Relaxed structures from a DFT study of Mo(EtCp)2 adsorbed on Mo(110)

They can include metastable forms and reference structures, such as a clean host or a free molecule. Learned potentials proposed many of the starting structures, and made any amorphous part.

A slab (C14H18Mo101), relaxed in rev-vdW-DF2 with the first 50 atoms held:
133
Lattice="13.6343 0 0 -4.5448 12.8545 0 0 0 25" pbc="T T F"
Mo 0 0 6
Mo 2.727 0 6
Mo 5.454 0 6
Mo 8.181 0 6
Mo 10.907 0 6
Mo -0.909 2.571 6
Mo 1.818 2.571 6
Mo 4.545 2.571 6
Mo 7.272 2.571 6
Mo 9.998 2.571 6
Mo -1.818 5.142 6
Mo 0.909 5.142 6
Mo 3.636 5.142 6
Mo 6.363 5.142 6
Mo 9.089 5.142 6
Mo -2.727 7.713 6
Mo 0 7.713 6
Mo 2.727 7.713 6
Mo 5.454 7.713 6
Mo 8.181 7.713 6
Mo -3.636 10.284 6
Mo -0.909 10.284 6
Mo 1.818 10.284 6
Mo 4.545 10.284 6
Mo 7.272 10.284 6
Mo 0.909 1.286 8.226
Mo 3.636 1.286 8.226
Mo 6.363 1.286 8.226
Mo 9.089 1.286 8.226
Mo 11.816 1.286 8.226
Mo 0 3.856 8.226
Mo 2.727 3.856 8.226
Mo 5.454 3.856 8.226
Mo 8.181 3.856 8.226
Mo 10.907 3.856 8.226
Mo -0.909 6.427 8.226
Mo 1.818 6.427 8.226
Mo 4.545 6.427 8.226
Mo 7.272 6.427 8.226
Mo 9.999 6.427 8.226
Mo -1.818 8.998 8.226
Mo 0.909 8.998 8.226
Mo 3.636 8.998 8.226
Mo 6.363 8.998 8.226
Mo 9.089 8.998 8.226
Mo -2.727 11.569 8.226
Mo 0 11.569 8.226
Mo 2.727 11.569 8.226
Mo 5.454 11.569 8.226
Mo 8.181 11.569 8.226
Mo -0.908 2.59 10.433
Mo 9.104 5.159 10.429
Mo 4.542 10.275 10.444
Mo 0.9 12.844 10.432
Mo 3.628 12.836 10.45
Mo 6.34 12.851 10.449
Mo 2.726 0.004 10.45
Mo 13.622 0.001 10.463
Mo 1.818 2.566 10.455
Mo 4.553 2.572 10.461
Mo 7.278 2.563 10.476
Mo 10.002 2.575 10.488
Mo 0.909 5.146 10.458
Mo 3.648 5.133 10.46
Mo 6.367 5.136 10.46
Mo 11.81 5.146 10.465
Mo -2.724 7.72 10.462
Mo 0 7.711 10.466
Mo 2.727 7.714 10.457
Mo 5.455 7.719 10.454
Mo 8.176 7.714 10.459
Mo -3.638 10.288 10.454
Mo -0.913 10.279 10.461
Mo 1.813 10.277 10.46
Mo 7.27 10.286 10.459
Mo 0.929 1.288 12.586
Mo 3.626 1.28 12.601
Mo 6.325 1.251 12.636
Mo 0.029 3.879 12.562
Mo 2.732 3.86 12.575
Mo 8.206 3.938 12.624
Mo 10.894 3.856 12.637
Mo -0.914 6.43 12.603
Mo 1.828 6.436 12.602
Mo 4.552 6.428 12.578
Mo 10.005 6.44 12.582
Mo 7.271 6.464 12.586
Mo -1.822 9.003 12.604
Mo 0.899 8.969 12.601
Mo 3.65 8.991 12.571
Mo 6.353 9.018 12.59
Mo 9.081 9.016 12.607
Mo -2.741 11.57 12.599
Mo -0.015 11.562 12.566
Mo 2.692 11.556 12.59
Mo 5.487 11.618 12.639
Mo 8.199 11.554 12.624
Mo 11.877 1.329 12.653
Mo 5.485 3.83 12.725
Mo 9.03 1.243 12.779
C 6.852 12.652 14.544
Mo 7.447 2.516 14.615
C 10.862 2.075 14.706
H 4.769 4.282 14.727
C 5.333 12.723 14.682
C 11.955 1.131 14.816
H 2.853 11.057 14.813
H 4.05 1.338 14.922
C 9.561 1.348 14.877
H 7.377 11.79 14.996
H 10.956 3.108 15.082
C 5.623 3.776 15.258
H 12.889 1.301 15.352
H 7.1 5.471 15.466
H 5.162 10.763 15.564
C 3.206 11.641 15.703
C 4.72 11.765 15.706
H 2.692 12.614 15.694
H 9.034 1.558 15.845
C 6.787 4.47 15.754
C 4.326 1.599 15.971
C 5.501 2.523 15.973
H 2.778 3.124 16.148
H 4.606 0.64 16.436
H 2.259 1.493 16.634
H 2.848 11.057 16.566
C 3.099 2.203 16.66
C 7.412 3.631 16.71
H 5.051 12.107 16.71
C 6.623 2.444 16.846
H 8.332 3.854 17.246
H 6.835 1.611 17.515
H 3.315 2.451 17.71

A slab (C14H18Mo101), relaxed in rev-vdW-DF2 with the first 50 atoms held:
133
Lattice="13.6343 0 0 -4.5448 12.8545 0 0 0 25" pbc="T T F"
Mo 0 0 6
Mo 2.727 0 6
Mo 5.454 0 6
Mo 8.181 0 6
Mo 10.907 0 6
Mo -0.909 2.571 6
Mo 1.818 2.571 6
Mo 4.545 2.571 6
Mo 7.272 2.571 6
Mo 9.998 2.571 6
Mo -1.818 5.142 6
Mo 0.909 5.142 6
Mo 3.636 5.142 6
Mo 6.363 5.142 6
Mo 9.089 5.142 6
Mo -2.727 7.713 6
Mo 0 7.713 6
Mo 2.727 7.713 6
Mo 5.454 7.713 6
Mo 8.181 7.713 6
Mo -3.636 10.284 6
Mo -0.909 10.284 6
Mo 1.818 10.284 6
Mo 4.545 10.284 6
Mo 7.272 10.284 6
Mo 0.909 1.286 8.226
Mo 3.636 1.286 8.226
Mo 6.363 1.286 8.226
Mo 9.089 1.286 8.226
Mo 11.816 1.286 8.226
Mo 0 3.856 8.226
Mo 2.727 3.856 8.226
Mo 5.454 3.856 8.226
Mo 8.181 3.856 8.226
Mo 10.907 3.856 8.226
Mo -0.909 6.427 8.226
Mo 1.818 6.427 8.226
Mo 4.545 6.427 8.226
Mo 7.272 6.427 8.226
Mo 9.999 6.427 8.226
Mo -1.818 8.998 8.226
Mo 0.909 8.998 8.226
Mo 3.636 8.998 8.226
Mo 6.363 8.998 8.226
Mo 9.089 8.998 8.226
Mo -2.727 11.569 8.226
Mo 0 11.569 8.226
Mo 2.727 11.569 8.226
Mo 5.454 11.569 8.226
Mo 8.181 11.569 8.226
Mo 8.182 0.003 10.45
Mo 7.264 2.559 10.428
Mo 3.625 5.136 10.44
Mo 6.35 5.127 10.446
Mo -2.718 7.729 10.434
Mo 7.29 10.287 10.436
Mo 0.002 0.004 10.456
Mo 10.903 0 10.452
Mo 1.821 2.571 10.456
Mo 4.538 2.566 10.462
Mo 9.991 2.583 10.459
Mo 12.713 2.583 10.459
Mo 0.916 5.145 10.456
Mo 9.081 5.147 10.482
Mo 11.812 5.145 10.459
Mo 0.005 7.708 10.456
Mo 2.731 7.712 10.46
Mo 5.463 7.689 10.453
Mo 8.183 7.721 10.489
Mo -3.631 10.277 10.467
Mo -0.9 10.288 10.46
Mo 1.823 10.281 10.453
Mo 4.55 10.271 10.463
Mo 0.906 12.85 10.462
Mo -1.823 12.851 10.466
Mo 0.914 1.302 12.603
Mo 3.614 1.275 12.608
Mo 6.366 1.276 12.577
Mo 9.082 1.268 12.583
Mo 11.809 1.299 12.573
Mo 5.442 3.817 12.566
Mo 8.138 3.807 12.65
Mo 0.01 3.856 12.574
Mo 2.725 3.866 12.587
Mo -0.88 6.436 12.598
Mo 1.837 6.428 12.588
Mo 4.579 6.467 12.63
Mo 10.071 6.474 12.633
Mo -1.785 9.019 12.568
Mo 0.937 8.997 12.606
Mo 3.617 9.003 12.624
Mo -2.715 11.584 12.593
Mo 0.013 11.574 12.604
Mo 2.732 11.56 12.602
Mo 5.45 11.593 12.587
Mo 8.189 11.617 12.551
Mo 10.874 3.899 12.723
Mo 9.109 8.991 12.653
Mo 6.373 9.078 12.655
Mo 7.267 6.364 12.792
C 5.067 8.057 14.55
Mo 8.95 5.239 14.637
C 5.737 6.698 14.625
H 11.567 3.369 14.659
H 9.544 8.905 14.716
C 7.387 8.425 14.84
C 6.099 9.061 14.845
C 7.204 6.943 14.895
H -1.245 6.282 14.963
H 4.078 8.202 15.018
C 10.724 3.901 15.197
H 5.272 5.893 15.206
H 8.438 10.233 15.236
C 8.607 9.148 15.324
H 5.889 10.015 15.332
H 9.176 2.26 15.352
C 9.53 3.237 15.672
H 7.593 6.444 15.829
H -0.019 4.361 16.033
C 10.924 5.098 15.991
C -1.495 5.968 16.004
H -1.714 6.906 16.541
C -0.276 5.265 16.608
H 0.6 5.931 16.585
C 8.966 4.048 16.69
H 9.355 7.768 16.832
C 9.031 8.812 16.758
C 9.824 5.173 16.886
H 9.869 9.454 17.066
H 8.046 3.841 17.234
H 8.191 8.973 17.451
H -0.465 4.967 17.65
H 9.676 5.951 17.632

A slab (C14H18Mo101), relaxed in rev-vdW-DF2 with the first 50 atoms held:
133
Lattice="13.6343 0 0 -4.5448 12.8545 0 0 0 25" pbc="T T F"
Mo 0 0 6
Mo 2.727 0 6
Mo 5.454 0 6
Mo 8.181 0 6
Mo 10.907 0 6
Mo -0.909 2.571 6
Mo 1.818 2.571 6
Mo 4.545 2.571 6
Mo 7.272 2.571 6
Mo 9.998 2.571 6
Mo -1.818 5.142 6
Mo 0.909 5.142 6
Mo 3.636 5.142 6
Mo 6.363 5.142 6
Mo 9.089 5.142 6
Mo -2.727 7.713 6
Mo 0 7.713 6
Mo 2.727 7.713 6
Mo 5.454 7.713 6
Mo 8.181 7.713 6
Mo -3.636 10.284 6
Mo -0.909 10.284 6
Mo 1.818 10.284 6
Mo 4.545 10.284 6
Mo 7.272 10.284 6
Mo 0.909 1.286 8.226
Mo 3.636 1.286 8.226
Mo 6.363 1.286 8.226
Mo 9.089 1.286 8.226
Mo 11.816 1.286 8.226
Mo 0 3.856 8.226
Mo 2.727 3.856 8.226
Mo 5.454 3.856 8.226
Mo 8.181 3.856 8.226
Mo 10.907 3.856 8.226
Mo -0.909 6.427 8.226
Mo 1.818 6.427 8.226
Mo 4.545 6.427 8.226
Mo 7.272 6.427 8.226
Mo 9.999 6.427 8.226
Mo -1.818 8.998 8.226
Mo 0.909 8.998 8.226
Mo 3.636 8.998 8.226
Mo 6.363 8.998 8.226
Mo 9.089 8.998 8.226
Mo -2.727 11.569 8.226
Mo 0 11.569 8.226
Mo 2.727 11.569 8.226
Mo 5.454 11.569 8.226
Mo 8.181 11.569 8.226
Mo 7.27 2.601 10.429
Mo -1.819 5.147 10.447
Mo 6.369 5.158 10.435
Mo -0.001 7.717 10.446
Mo -0.922 10.273 10.431
Mo 0.003 0.007 10.469
Mo 5.451 0.002 10.47
Mo 8.176 0.002 10.455
Mo 1.832 2.542 10.451
Mo -0.91 2.574 10.453
Mo 4.537 2.576 10.484
Mo 10 2.564 10.454
Mo 0.922 5.136 10.459
Mo 3.658 5.141 10.457
Mo 9.093 5.144 10.458
Mo 2.725 7.713 10.456
Mo 5.447 7.711 10.464
Mo 8.178 7.715 10.463
Mo 10.899 7.71 10.458
Mo 1.813 10.29 10.458
Mo 4.534 10.291 10.458
Mo 7.271 10.281 10.457
Mo 9.988 10.29 10.462
Mo -1.818 12.841 10.455
Mo 6.365 12.852 10.46
Mo 0.892 1.3 12.59
Mo 6.446 1.319 12.606
Mo 9.12 1.3 12.588
Mo 11.818 1.287 12.598
Mo -0.053 3.877 12.572
Mo 8.193 3.867 12.571
Mo 10.904 3.866 12.609
Mo -0.932 6.424 12.603
Mo 1.774 6.449 12.574
Mo 4.523 6.426 12.615
Mo 7.29 6.435 12.576
Mo 10.004 6.429 12.6
Mo -1.839 8.997 12.564
Mo 0.904 8.976 12.597
Mo 3.64 9.005 12.564
Mo 6.361 9.005 12.592
Mo 9.078 9.004 12.605
Mo -0.057 11.51 12.615
Mo -2.744 11.579 12.607
Mo 5.465 11.576 12.573
Mo 8.174 11.565 12.607
Mo 5.466 3.833 12.682
Mo 2.658 3.891 12.676
Mo 2.676 11.58 12.729
Mo 3.694 1.308 12.771
Mo 0.817 12.84 14.602
C 2.803 2.49 14.677
H 3.342 10.916 14.676
C 2.829 3.951 14.848
H 0.821 9.238 14.814
C 4.205 1.978 14.882
C 5.062 3.209 14.905
C 4.229 4.371 14.908
H 4.223 6.564 14.861
H 1.958 1.926 15.091
C 2.581 11.542 15.226
H 6.052 3.21 15.369
H 2.041 4.484 15.382
C 4.662 5.705 15.449
H 5.756 5.797 15.379
H 8.266 0.611 15.541
H 4.219 1.357 15.822
C 2.87 12.84 15.795
C 0.911 9.596 15.869
C 1.415 11 15.901
H 2.826 8.613 16.175
H -0.119 9.561 16.258
H 1.411 7.599 16.555
C 1.818 8.62 16.618
C 6.414 0.262 16.754
C 0.977 12.004 16.819
C 4.217 5.913 16.906
H 3.124 5.888 17.003
H 6.317 1.188 17.319
H 4.573 6.883 17.281
H 4.637 5.119 17.541
H 0.109 11.917 17.471
H 1.91 8.896 17.679

A slab (C14H18Mo101), relaxed in rev-vdW-DF2 with the first 50 atoms held:
133
Lattice="13.6343 0 0 -4.5448 12.8545 0 0 0 25" pbc="T T F"
Mo 0 0 6
Mo 2.727 0 6
Mo 5.454 0 6
Mo 8.181 0 6
Mo 10.907 0 6
Mo -0.909 2.571 6
Mo 1.818 2.571 6
Mo 4.545 2.571 6
Mo 7.272 2.571 6
Mo 9.998 2.571 6
Mo -1.818 5.142 6
Mo 0.909 5.142 6
Mo 3.636 5.142 6
Mo 6.363 5.142 6
Mo 9.089 5.142 6
Mo -2.727 7.713 6
Mo 0 7.713 6
Mo 2.727 7.713 6
Mo 5.454 7.713 6
Mo 8.181 7.713 6
Mo -3.636 10.284 6
Mo -0.909 10.284 6
Mo 1.818 10.284 6
Mo 4.545 10.284 6
Mo 7.272 10.284 6
Mo 0.909 1.286 8.226
Mo 3.636 1.286 8.226
Mo 6.363 1.286 8.226
Mo 9.089 1.286 8.226
Mo 11.816 1.286 8.226
Mo 0 3.856 8.226
Mo 2.727 3.856 8.226
Mo 5.454 3.856 8.226
Mo 8.181 3.856 8.226
Mo 10.907 3.856 8.226
Mo -0.909 6.427 8.226
Mo 1.818 6.427 8.226
Mo 4.545 6.427 8.226
Mo 7.272 6.427 8.226
Mo 9.999 6.427 8.226
Mo -1.818 8.998 8.226
Mo 0.909 8.998 8.226
Mo 3.636 8.998 8.226
Mo 6.363 8.998 8.226
Mo 9.089 8.998 8.226
Mo -2.727 11.569 8.226
Mo 0 11.569 8.226
Mo 2.727 11.569 8.226
Mo 5.454 11.569 8.226
Mo 8.181 11.569 8.226
Mo 2.727 0.002 10.448
Mo -0.894 2.594 10.412
Mo 10.009 2.59 10.439
Mo 9.097 5.154 10.434
Mo 4.528 10.271 10.427
Mo 0.902 12.839 10.428
Mo 10.906 0.005 10.452
Mo 1.821 2.565 10.458
Mo 4.556 2.567 10.462
Mo 7.287 2.563 10.481
Mo 0.912 5.145 10.458
Mo 3.652 5.128 10.466
Mo 6.372 5.128 10.466
Mo -1.817 5.152 10.469
Mo -2.728 7.722 10.464
Mo 0.002 7.715 10.465
Mo 2.727 7.706 10.456
Mo 5.459 7.709 10.456
Mo 8.178 7.709 10.453
Mo -0.921 10.277 10.459
Mo 1.812 10.283 10.466
Mo 7.265 10.293 10.473
Mo 9.974 10.3 10.474
Mo 3.633 12.838 10.479
Mo -4.541 12.851 10.455
Mo 6.317 1.223 12.624
Mo 0.927 1.272 12.572
Mo 3.619 1.273 12.599
Mo 11.85 1.291 12.553
Mo 0.02 3.871 12.566
Mo 2.737 3.858 12.578
Mo 10.924 3.89 12.581
Mo -0.898 6.444 12.609
Mo 1.822 6.419 12.603
Mo 4.553 6.409 12.582
Mo 7.279 6.434 12.59
Mo 9.991 6.44 12.584
Mo -1.829 8.994 12.599
Mo 0.895 8.976 12.597
Mo 3.63 8.964 12.559
Mo 6.362 8.973 12.577
Mo 9.064 9.018 12.605
Mo -0.025 11.547 12.558
Mo 5.442 11.522 12.647
Mo -2.765 11.577 12.603
Mo 2.697 11.554 12.631
Mo 5.5 3.802 12.726
Mo 8.22 3.888 12.659
Mo 9.131 1.312 12.754
Mo 8.102 11.613 12.767
C 11.85 0.351 14.65
C 10.822 1.432 14.633
Mo 7.496 2.344 14.63
C 6.564 11.92 14.696
H 4.86 4.21 14.762
H 2.459 10.882 14.778
C 5.107 12.202 14.823
C 9.472 0.843 14.875
H 4.017 1.286 14.888
H 11.055 2.394 15.101
H 12.742 0.49 15.268
C 5.692 3.653 15.272
H 6.961 11.083 15.281
H 7.241 5.276 15.517
H 4.666 10.293 15.698
C 2.821 11.407 15.701
H 2.437 12.437 15.685
H 8.95 1.228 15.801
C 6.886 4.284 15.783
C 4.336 11.341 15.807
C 4.294 1.527 15.944
C 5.509 2.395 15.966
H 2.816 3.121 16.121
H 4.525 0.551 16.401
H 2.328 10.859 16.521
H 2.216 1.511 16.578
C 3.089 2.18 16.624
C 7.464 3.402 16.732
C 6.621 2.249 16.84
H 4.635 11.66 16.829
H 8.387 3.575 17.281
H 6.789 1.396 17.497
H 3.304 2.404 17.68

A slab (C14H18Mo101), relaxed in rev-vdW-DF2 with the first 50 atoms held:
133
Lattice="13.6343 0 0 -4.5448 12.8545 0 0 0 25" pbc="T T F"
Mo 0 0 6
Mo 2.727 0 6
Mo 5.454 0 6
Mo 8.181 0 6
Mo 10.907 0 6
Mo -0.909 2.571 6
Mo 1.818 2.571 6
Mo 4.545 2.571 6
Mo 7.272 2.571 6
Mo 9.998 2.571 6
Mo -1.818 5.142 6
Mo 0.909 5.142 6
Mo 3.636 5.142 6
Mo 6.363 5.142 6
Mo 9.089 5.142 6
Mo -2.727 7.713 6
Mo 0 7.713 6
Mo 2.727 7.713 6
Mo 5.454 7.713 6
Mo 8.181 7.713 6
Mo -3.636 10.284 6
Mo -0.909 10.284 6
Mo 1.818 10.284 6
Mo 4.545 10.284 6
Mo 7.272 10.284 6
Mo 0.909 1.286 8.226
Mo 3.636 1.286 8.226
Mo 6.363 1.286 8.226
Mo 9.089 1.286 8.226
Mo 11.816 1.286 8.226
Mo 0 3.856 8.226
Mo 2.727 3.856 8.226
Mo 5.454 3.856 8.226
Mo 8.181 3.856 8.226
Mo 10.907 3.856 8.226
Mo -0.909 6.427 8.226
Mo 1.818 6.427 8.226
Mo 4.545 6.427 8.226
Mo 7.272 6.427 8.226
Mo 9.999 6.427 8.226
Mo -1.818 8.998 8.226
Mo 0.909 8.998 8.226
Mo 3.636 8.998 8.226
Mo 6.363 8.998 8.226
Mo 9.089 8.998 8.226
Mo -2.727 11.569 8.226
Mo 0 11.569 8.226
Mo 2.727 11.569 8.226
Mo 5.454 11.569 8.226
Mo 8.181 11.569 8.226
Mo 2.733 0.013 10.43
Mo 1.816 2.568 10.45
Mo 11.796 5.136 10.439
Mo 8.173 7.694 10.431
Mo -0.896 10.3 10.444
Mo 1.83 10.29 10.439
Mo 5.46 0.006 10.462
Mo 8.178 0.001 10.457
Mo -0.905 2.57 10.454
Mo 4.548 2.576 10.462
Mo 7.277 2.575 10.466
Mo 9.997 2.567 10.458
Mo 3.631 5.145 10.454
Mo 6.355 5.137 10.461
Mo 9.086 5.147 10.468
Mo 0.902 5.156 10.466
Mo -2.725 7.704 10.485
Mo -0.009 7.734 10.452
Mo 2.724 7.713 10.458
Mo 5.449 7.717 10.455
Mo -3.627 10.28 10.478
Mo 4.538 10.28 10.455
Mo 7.276 10.282 10.459
Mo -4.539 12.843 10.461
Mo 6.375 12.844 10.46
Mo 0.915 1.302 12.59
Mo 3.631 1.295 12.58
Mo 6.385 1.298 12.609
Mo 9.086 1.271 12.604
Mo 11.826 1.27 12.578
Mo 0.005 3.829 12.587
Mo 8.169 3.845 12.595
Mo 10.899 3.814 12.559
Mo 2.721 3.864 12.602
Mo 5.441 3.852 12.605
Mo 1.833 6.417 12.626
Mo 4.517 6.427 12.605
Mo 7.241 6.406 12.565
Mo 0.884 8.966 12.619
Mo 3.616 8.997 12.586
Mo 6.333 8.991 12.595
Mo 9.02 8.95 12.621
Mo -2.69 11.621 12.649
Mo 0.011 11.612 12.563
Mo 2.731 11.561 12.586
Mo 5.445 11.571 12.574
Mo -0.916 6.344 12.669
Mo 9.987 6.437 12.661
Mo 8.212 11.527 12.723
Mo -1.803 9.064 12.779
C 0.357 7.325 14.536
C -0.27 8.707 14.601
Mo -3.502 10.151 14.623
H 9.516 6.375 14.663
H 7.505 11.991 14.714
C -0.697 6.354 14.862
C -1.968 7.025 14.859
C -1.739 8.5 14.883
H 6.653 9.08 14.872
H 1.35 7.154 14.989
H 0.216 9.499 15.186
C 8.333 11.443 15.247
H 10.981 4.324 15.333
H -0.499 5.396 15.343
C 10.397 6.429 15.399
H 0.784 0.22 15.502
H -2.101 9.002 15.824
C -4.117 12.083 15.77
C 6.929 9.321 15.928
C 10.537 5.052 16.036
C 8.143 10.192 15.953
H 9.96 7.15 16.116
H 5.454 10.917 16.1
H 9.553 4.66 16.331
H 7.159 8.346 16.388
H 4.847 9.31 16.551
C 5.721 9.975 16.603
C -3.548 11.209 16.734
C 9.244 10.057 16.84
H 11.181 5.096 16.928
H -2.632 11.387 17.292
H 9.404 9.211 17.508
H 5.932 10.197 17.66
